Cs2TiPAs (Immm)

Cs2TiPAs was modelled from Cs2ZrPAs (Immm; itself a randomly generated crystal) by replacing Zr by Ti.

VASP relaxed the cell in PBE, with PBE PAW potentials (P, Ti_sv, As, Cs_sv), a 450 eV cutoff, Gaussian smearing of 0.1 eV. A copy was also relaxed with the machine-learned potential SevenNet-l3i5.

Computing times, on virtual CPUs of a shared server
Method | k-points | One run
PBE (VASP) | 8×8×8 | 3.8 min on 6 CPUs
SevenNet-l3i5 | n/a | under 1 s on 1 CPU
One run is the wall time to compute the 5-atom cell from scratch, at fixed geometry with those k-points, plus any analysis of its bands, orbitals and charges, which differs between methods.

The cell's proportions changed by 50% as it relaxed. A machine-learned potential finds that this structure, once disturbed, distorts and gains at least 25 meV per atom. The density of states is a broadened average over interpolated bands, and can be 20% or more from the value at the Fermi level itself. The formation energy's elemental references include orthorhombic P. The spins were started parallel, and another order may lie lower.

Orthorhombic, Immm (No. 71), with a = 4.845 Å, b = 4.988 Å, c = 21.091 Å
P 2a (0, 0, 0)
As 2c (0, 0, 1/2)
Ti 2b (1/2, 0, 0)
Cs 4j (0, 1/2, 0.1235)

At 0 K, SevenNet-l3i5 finds almost no stiffness against one strain.

Method | Formation energy (eV/atom) | Spin moment per atom (μB) | Volume per atom (Å³) | Density of states at E_F (states/eV per atom)
PBE | −0.272 | 0.16 | 50.98 | 0.46
SevenNet-l3i5 | −0.385 | n/a | 46.34 | n/a

It has no band gap in PBE.